Relaxed structures: P63/mmc Ti2AlC(0001) on Fm-3m Au(111)

12 cells of Ti2AlC(0001) on 13 of Au(111), with [01-10] along [3-41]; the film is strained by −0.9% and −0.9% in the plane and +0.5% along its normal. The learned potential PET-MAD placed the film on the substrate, for up to three pairs of terminations. DFT then relaxed up to 6 Å on each side of the interface, with the rest of the substrate held and the rest of the film rigid, and the same atoms of each slab alone.

The interface (24 Al, 65 Au, 24 C and 48 Ti atoms), relaxed in r2SCAN+rVV10:
161
Lattice="-2.9074 10.0714 0 -7.2684 -7.5535 0 0 0 38.4" pbc="T T F"
Au -7.267 -5.878 7.531
Au -5.813 -3.36 7.531
Au -7.267 -0.842 7.531
Au -4.359 -0.842 7.531
Au -1.452 -0.842 7.531
Au -8.721 1.676 7.531
Au -5.813 1.676 7.531
Au -2.906 1.676 7.531
Au -7.267 4.194 7.531
Au -4.359 4.194 7.531
Au -1.452 4.194 7.531
Au -5.813 6.711 7.531
Au -2.906 6.711 7.531
Au -5.814 -5.04 9.959
Au -7.268 -2.522 9.959
Au -4.361 -2.522 9.959
Au -8.722 -0.004 9.959
Au -5.814 -0.004 9.959
Au -2.907 -0.004 9.959
Au -7.268 2.514 9.959
Au -4.361 2.514 9.959
Au -1.454 2.514 9.959
Au -5.814 5.032 9.959
Au -2.907 5.032 9.959
Au -4.361 7.549 9.959
Au -2.907 10.067 9.959
Au -7.268 -4.196 12.33
Au -4.361 -4.196 12.33
Au -8.722 -1.679 12.33
Au -5.815 -1.679 12.33
Au -2.907 -1.679 12.33
Au -7.268 0.839 12.33
Au -4.361 0.839 12.33
Au -1.454 0.839 12.33
Au -8.722 3.357 12.33
Au -5.815 3.357 12.33
Au -2.907 3.357 12.33
Au -4.361 5.875 12.33
Au -2.907 8.393 12.33
Au -5.883 -3.424 14.672
Au -1.407 -0.894 14.688
Au -7.21 -0.802 14.697
Au -4.343 -0.745 14.665
Au -8.684 1.672 14.737
Au -2.921 1.683 14.706
Au -7.296 4.196 14.687
Au -4.308 4.223 14.703
Au -1.421 4.161 14.713
Au -5.728 6.666 14.669
Au -7.313 -5.941 14.761
Au -5.8 1.755 14.763
Au -2.815 6.695 14.758
Au -4.378 -2.504 16.801
Au -6.938 -2.008 17.241
Au -2.649 -0.554 17.218
Au -8.726 0.054 17.237
Au -7.368 2.503 17.23
Au -2.372 4.859 17.241
Au -6.489 5.082 17.238
Au -4.298 6.891 17.248
Au -2.885 9.985 17.234
Au -6.462 -4.826 17.273
Au -5.326 0.43 17.269
Au -1.911 2.118 17.252
Au -4.516 3.115 17.252
Ti -7.298 -3.408 19.485
Ti -4.352 -2.554 19.451
Ti -6.575 -0.445 19.478
Ti -3.64 0.432 19.48
Ti -0.707 1.239 19.506
Ti -8.718 1.649 19.508
Ti -5.82 2.469 19.506
Ti -2.906 3.335 19.515
Ti -7.98 4.551 19.477
Ti -5.045 5.41 19.474
Ti -2.186 6.282 19.505
Ti -4.331 8.396 19.469
C -5.567 -3.809 20.584
C -7.76 -1.712 20.638
C -4.846 -0.871 20.581
C -1.936 -0.015 20.63
C -7.027 1.22 20.646
C -9.198 3.331 20.645
C -6.286 4.162 20.633
C -5.566 7.109 20.582
C -2.67 7.954 20.645
C -4.12 2.071 20.652
C -1.209 2.909 20.656
C -3.389 5.011 20.655
Ti -6.768 -5.057 21.796
Ti -6.051 -2.131 21.769
Ti -3.151 -1.287 21.764
Ti -8.24 -0.032 21.806
Ti -5.329 0.795 21.795
Ti -2.421 1.649 21.803
Ti -7.504 2.908 21.804
Ti -4.604 3.748 21.805
Ti -1.694 4.591 21.807
Ti -6.777 5.849 21.768
Ti -3.888 6.695 21.792
Ti -3.15 9.629 21.804
Al -7.262 -3.386 24.058
Al -4.354 -2.546 24.058
Al -6.535 -0.448 24.058
Al -3.628 0.391 24.058
Al -0.72 1.23 24.058
Al -8.716 1.65 24.058
Al -5.808 2.489 24.058
Al -2.901 3.329 24.058
Al -7.989 4.587 24.058
Al -5.081 5.427 24.058
Al -2.174 6.266 24.058
Al -4.354 8.364 24.058
Ti -6.777 -5.067 26.313
Ti -6.05 -2.129 26.313
Ti -3.143 -1.29 26.313
Ti -8.23 -0.031 26.313
Ti -5.323 0.808 26.313
Ti -2.416 1.647 26.313
Ti -7.504 2.906 26.313
Ti -4.596 3.746 26.313
Ti -1.689 4.585 26.313
Ti -6.777 5.844 26.313
Ti -3.869 6.683 26.313
Ti -3.143 9.621 26.313
C -5.565 -3.809 27.466
C -7.746 -1.71 27.466
C -4.839 -0.871 27.466
C -1.931 -0.032 27.466
C -7.019 1.227 27.466
C -4.112 2.066 27.466
C -1.204 2.906 27.466
C -9.2 3.325 27.466
C -6.292 4.165 27.466
C -3.385 5.004 27.466
C -5.565 7.102 27.466
C -2.658 7.941 27.466
Ti -7.261 -3.389 28.635
Ti -4.354 -2.55 28.635
Ti -6.535 -0.451 28.635
Ti -3.627 0.388 28.635
Ti -0.72 1.227 28.635
Ti -8.715 1.647 28.635
Ti -5.808 2.486 28.635
Ti -2.9 3.325 28.635
Ti -7.988 4.584 28.635
Ti -5.081 5.423 28.635
Ti -2.174 6.263 28.635
Ti -4.354 8.361 28.635
Al -6.771 -5.069 30.878
Al -6.044 -2.131 30.878
Al -3.137 -1.292 30.878
Al -8.225 -0.033 30.878
Al -5.317 0.806 30.878
Al -2.41 1.645 30.878
Al -7.498 2.904 30.878
Al -4.59 3.744 30.878
Al -1.683 4.583 30.878
Al -6.771 5.842 30.878
Al -3.863 6.681 30.878
Al -3.137 9.619 30.878

The strained slab of P63/mmc Ti2AlC(0001) alone (24 Al, 24 C and 48 Ti atoms), relaxed in r2SCAN+rVV10:
96
Lattice="-2.9074 10.0714 0 -7.2684 -7.5535 0 0 0 25.6" pbc="T T F"
Ti -7.273 -3.384 7.101
Ti -4.365 -2.545 7.101
Ti -6.546 -0.447 7.101
Ti -3.639 0.392 7.101
Ti -0.731 1.232 7.101
Ti -8.726 1.651 7.101
Ti -5.819 2.491 7.101
Ti -2.912 3.33 7.101
Ti -8 4.589 7.101
Ti -5.092 5.428 7.101
Ti -2.185 6.267 7.101
Ti -4.365 8.366 7.101
C -5.575 -3.804 8.233
C -7.755 -1.706 8.233
C -4.848 -0.867 8.233
C -1.941 -0.028 8.233
C -7.028 1.231 8.233
C -4.121 2.07 8.233
C -1.214 2.91 8.233
C -9.209 3.329 8.233
C -6.302 4.169 8.233
C -3.394 5.008 8.233
C -5.575 7.106 8.233
C -2.667 7.945 8.233
Ti -6.788 -5.063 9.409
Ti -6.061 -2.125 9.409
Ti -3.154 -1.286 9.409
Ti -8.242 -0.027 9.409
Ti -5.334 0.812 9.409
Ti -2.427 1.651 9.409
Ti -7.515 2.91 9.409
Ti -4.607 3.749 9.409
Ti -1.7 4.589 9.409
Ti -6.788 5.848 9.409
Ti -3.881 6.687 9.409
Ti -3.154 9.624 9.409
Al -7.266 -3.385 11.681
Al -4.359 -2.546 11.681
Al -6.539 -0.448 11.681
Al -3.632 0.391 11.681
Al -0.724 1.231 11.681
Al -8.72 1.65 11.681
Al -5.812 2.49 11.681
Al -2.905 3.329 11.681
Al -7.993 4.588 11.681
Al -5.085 5.427 11.681
Al -2.178 6.266 11.681
Al -4.359 8.365 11.681
Ti -6.781 -5.066 13.936
Ti -6.054 -2.129 13.936
Ti -3.147 -1.29 13.936
Ti -8.235 -0.031 13.936
Ti -5.327 0.808 13.936
Ti -2.42 1.648 13.936
Ti -7.508 2.907 13.936
Ti -4.601 3.746 13.936
Ti -1.693 4.585 13.936
Ti -6.781 5.844 13.936
Ti -3.874 6.683 13.936
Ti -3.147 9.621 13.936
C -5.57 -3.808 15.09
C -7.75 -1.71 15.09
C -4.843 -0.871 15.09
C -1.935 -0.032 15.09
C -7.023 1.227 15.09
C -4.116 2.067 15.09
C -1.209 2.906 15.09
C -9.204 3.326 15.09
C -6.296 4.165 15.09
C -3.389 5.004 15.09
C -5.57 7.102 15.09
C -2.662 7.942 15.09
Ti -7.266 -3.389 16.259
Ti -4.358 -2.549 16.259
Ti -6.539 -0.451 16.259
Ti -3.631 0.388 16.259
Ti -0.724 1.227 16.259
Ti -8.719 1.647 16.259
Ti -5.812 2.486 16.259
Ti -2.905 3.326 16.259
Ti -7.992 4.585 16.259
Ti -5.085 5.424 16.259
Ti -2.178 6.263 16.259
Ti -4.358 8.361 16.259
Al -6.775 -5.068 18.501
Al -6.048 -2.131 18.501
Al -3.141 -1.292 18.501
Al -8.229 -0.033 18.501
Al -5.321 0.806 18.501
Al -2.414 1.646 18.501
Al -7.502 2.905 18.501
Al -4.595 3.744 18.501
Al -1.687 4.583 18.501
Al -6.775 5.842 18.501
Al -3.868 6.681 18.501
Al -3.141 9.619 18.501

The interface (24 Al, 65 Au, 24 C and 48 Ti atoms), relaxed in r2SCAN+rVV10:
161
Lattice="-2.9074 10.0714 0 -7.2684 -7.5535 0 0 0 38.4" pbc="T T F"
Au -7.267 -5.878 7.613
Au -5.813 -3.36 7.613
Au -7.267 -0.842 7.613
Au -4.359 -0.842 7.613
Au -1.452 -0.842 7.613
Au -8.721 1.676 7.613
Au -5.813 1.676 7.613
Au -2.906 1.676 7.613
Au -7.267 4.194 7.613
Au -4.359 4.194 7.613
Au -1.452 4.194 7.613
Au -5.813 6.711 7.613
Au -2.906 6.711 7.613
Au -5.814 -5.04 10.041
Au -7.268 -2.522 10.041
Au -4.361 -2.522 10.041
Au -8.722 -0.004 10.041
Au -5.814 -0.004 10.041
Au -2.907 -0.004 10.041
Au -7.268 2.514 10.041
Au -4.361 2.514 10.041
Au -1.454 2.514 10.041
Au -5.814 5.032 10.041
Au -2.907 5.032 10.041
Au -4.361 7.549 10.041
Au -2.907 10.067 10.041
Au -7.268 -4.196 12.412
Au -4.361 -4.196 12.412
Au -8.722 -1.679 12.412
Au -5.815 -1.679 12.412
Au -2.907 -1.679 12.412
Au -7.268 0.839 12.412
Au -4.361 0.839 12.412
Au -1.454 0.839 12.412
Au -8.722 3.357 12.412
Au -5.815 3.357 12.412
Au -2.907 3.357 12.412
Au -4.361 5.875 12.412
Au -2.907 8.393 12.412
Au -7.316 -0.849 14.729
Au -2.886 1.617 14.736
Au -5.811 1.661 14.711
Au -7.235 4.223 14.732
Au -7.301 -5.913 14.758
Au -5.763 -3.381 14.768
Au -4.383 -0.888 14.818
Au -1.484 -0.868 14.848
Au -8.739 1.705 14.816
Au -4.313 4.195 14.812
Au -1.454 4.217 14.76
Au -5.772 6.682 14.859
Au -2.888 6.741 14.858
Au -5.984 -5.287 17.13
Au -7.048 -2.541 17.12
Au -6.252 0.064 17.109
Au -4.231 2.184 17.084
Au -7.008 2.822 17.105
Au -1.57 2.757 17.145
Au -4.411 7.57 17.299
Au -4.311 -3.156 17.379
Au -3.541 -0.455 17.449
Au -0.684 0.215 17.375
Au -8.883 0.751 17.442
Au -5.159 4.822 17.42
Au -2.43 5.476 17.38
Al -8.114 -0.921 19.254
Al -2.46 1.04 19.261
Al -6.984 4.956 19.259
Al -6.921 -5.846 19.392
Al -6.072 -3.005 19.395
Al -3.123 -2.092 19.416
Al -5.287 0.091 19.416
Al -7.531 1.995 19.414
Al -4.762 2.995 19.398
Al -1.684 3.869 19.401
Al -3.94 5.948 19.418
Al -3.227 8.77 19.42
Ti -7.318 -4.18 21.621
Ti -4.399 -3.343 21.622
Ti -6.579 -1.243 21.609
Ti -3.662 -0.398 21.626
Ti -0.786 0.427 21.618
Ti -8.775 0.833 21.626
Ti -5.863 1.695 21.626
Ti -2.961 2.545 21.606
Ti -8.052 3.785 21.606
Ti -5.153 4.649 21.62
Ti -2.229 5.487 21.623
Ti -4.408 7.57 21.642
C -5.623 -4.603 22.769
C -7.8 -2.498 22.771
C -4.888 -1.66 22.772
C -1.987 -0.819 22.794
C -7.074 0.432 22.776
C -4.165 1.281 22.774
C -1.265 2.116 22.768
C -9.26 2.527 22.769
C -6.355 3.375 22.772
C -3.448 4.22 22.768
C -5.627 6.311 22.793
C -2.714 7.149 22.796
Ti -6.833 -5.862 23.921
Ti -6.102 -2.921 23.923
Ti -3.199 -2.08 23.934
Ti -8.277 -0.827 23.93
Ti -5.374 0.015 23.925
Ti -2.471 0.864 23.927
Ti -7.56 2.112 23.923
Ti -4.652 2.959 23.922
Ti -1.746 3.795 23.921
Ti -6.839 5.047 23.927
Ti -3.925 5.887 23.934
Ti -3.194 8.831 23.935
Al -7.315 -4.18 26.204
Al -4.407 -3.341 26.204
Al -6.588 -1.243 26.204
Al -3.681 -0.403 26.204
Al -0.773 0.436 26.204
Al -8.768 0.856 26.204
Al -5.861 1.695 26.204
Al -2.954 2.534 26.204
Al -8.042 3.793 26.204
Al -5.134 4.632 26.204
Al -2.227 5.472 26.204
Al -4.407 7.57 26.204
Ti -6.829 -5.859 28.468
Ti -6.103 -2.922 28.468
Ti -3.195 -2.082 28.468
Ti -8.283 -0.823 28.468
Ti -5.376 0.016 28.468
Ti -2.468 0.855 28.468
Ti -7.556 2.114 28.468
Ti -4.649 2.953 28.468
Ti -1.741 3.793 28.468
Ti -6.829 5.052 28.468
Ti -3.922 5.891 28.468
Ti -3.195 8.828 28.468
C -5.617 -4.6 29.623
C -7.798 -2.501 29.623
C -4.891 -1.662 29.623
C -1.983 -0.823 29.623
C -7.071 0.436 29.623
C -4.164 1.275 29.623
C -1.256 2.115 29.623
C -9.252 2.534 29.623
C -6.344 3.373 29.623
C -3.437 4.213 29.623
C -5.617 6.311 29.623
C -2.71 7.15 29.623
Ti -7.314 -4.178 30.787
Ti -4.407 -3.339 30.787
Ti -6.587 -1.241 30.787
Ti -3.68 -0.401 30.787
Ti -0.772 0.438 30.787
Ti -8.768 0.858 30.787
Ti -5.86 1.697 30.787
Ti -2.953 2.536 30.787
Ti -8.041 3.795 30.787
Ti -5.133 4.634 30.787
Ti -2.226 5.474 30.787
Ti -4.407 7.572 30.787

The strained slab of P63/mmc Ti2AlC(0001) alone (24 Al, 24 C and 48 Ti atoms), relaxed in r2SCAN+rVV10:
96
Lattice="-2.9074 10.0714 0 -7.2684 -7.5535 0 0 0 25.6" pbc="T T F"
Al -6.833 -5.856 7.096
Al -6.106 -2.919 7.095
Al -3.198 -2.079 7.095
Al -8.286 -0.82 7.095
Al -5.379 0.019 7.096
Al -2.471 0.858 7.095
Al -7.559 2.117 7.095
Al -4.652 2.956 7.096
Al -1.745 3.796 7.096
Al -6.832 5.055 7.096
Al -3.925 5.894 7.095
Al -3.198 8.831 7.096
Ti -7.321 -4.176 9.331
Ti -4.414 -3.337 9.331
Ti -6.594 -1.238 9.331
Ti -3.687 -0.399 9.331
Ti -0.78 0.44 9.331
Ti -8.775 0.86 9.331
Ti -5.868 1.699 9.331
Ti -2.96 2.538 9.331
Ti -8.048 3.797 9.331
Ti -5.141 4.637 9.331
Ti -2.233 5.476 9.331
Ti -4.414 7.574 9.331
C -5.625 -4.595 10.498
C -7.806 -2.497 10.498
C -4.898 -1.658 10.498
C -1.991 -0.819 10.498
C -7.079 0.44 10.498
C -4.171 1.279 10.498
C -1.264 2.119 10.498
C -9.259 2.538 10.498
C -6.352 3.378 10.498
C -3.445 4.217 10.498
C -5.625 6.315 10.498
C -2.718 7.154 10.498
Ti -6.834 -5.855 11.643
Ti -6.107 -2.917 11.643
Ti -3.2 -2.078 11.643
Ti -8.288 -0.819 11.643
Ti -5.381 0.02 11.643
Ti -2.473 0.859 11.643
Ti -7.561 2.118 11.643
Ti -4.654 2.958 11.643
Ti -1.746 3.797 11.643
Ti -6.834 5.056 11.643
Ti -3.927 5.895 11.643
Ti -3.2 8.833 11.643
Al -7.319 -4.175 13.919
Al -4.412 -3.335 13.919
Al -6.592 -1.237 13.919
Al -3.685 -0.398 13.919
Al -0.777 0.441 13.919
Al -8.773 0.861 13.919
Al -5.865 1.7 13.919
Al -2.958 2.54 13.919
Al -8.046 3.799 13.919
Al -5.138 4.638 13.919
Al -2.231 5.477 13.919
Al -4.412 7.575 13.919
Ti -6.833 -5.854 16.183
Ti -6.107 -2.916 16.183
Ti -3.199 -2.077 16.183
Ti -8.287 -0.818 16.183
Ti -5.38 0.021 16.183
Ti -2.473 0.861 16.183
Ti -7.56 2.12 16.183
Ti -4.653 2.959 16.183
Ti -1.746 3.798 16.183
Ti -6.833 5.057 16.183
Ti -3.926 5.896 16.183
Ti -3.199 8.834 16.183
C -5.622 -4.594 17.338
C -7.802 -2.496 17.338
C -4.895 -1.657 17.338
C -1.987 -0.817 17.338
C -7.075 0.442 17.338
C -4.168 1.281 17.338
C -1.261 2.12 17.338
C -9.256 2.54 17.338
C -6.348 3.379 17.338
C -3.441 4.218 17.338
C -5.622 6.316 17.338
C -2.714 7.156 17.338
Ti -7.318 -4.173 18.502
Ti -4.411 -3.333 18.502
Ti -6.591 -1.235 18.502
Ti -3.684 -0.396 18.502
Ti -0.776 0.443 18.502
Ti -8.772 0.863 18.502
Ti -5.864 1.702 18.502
Ti -2.957 2.542 18.502
Ti -8.045 3.8 18.502
Ti -5.138 4.64 18.502
Ti -2.23 5.479 18.502
Ti -4.411 7.577 18.502
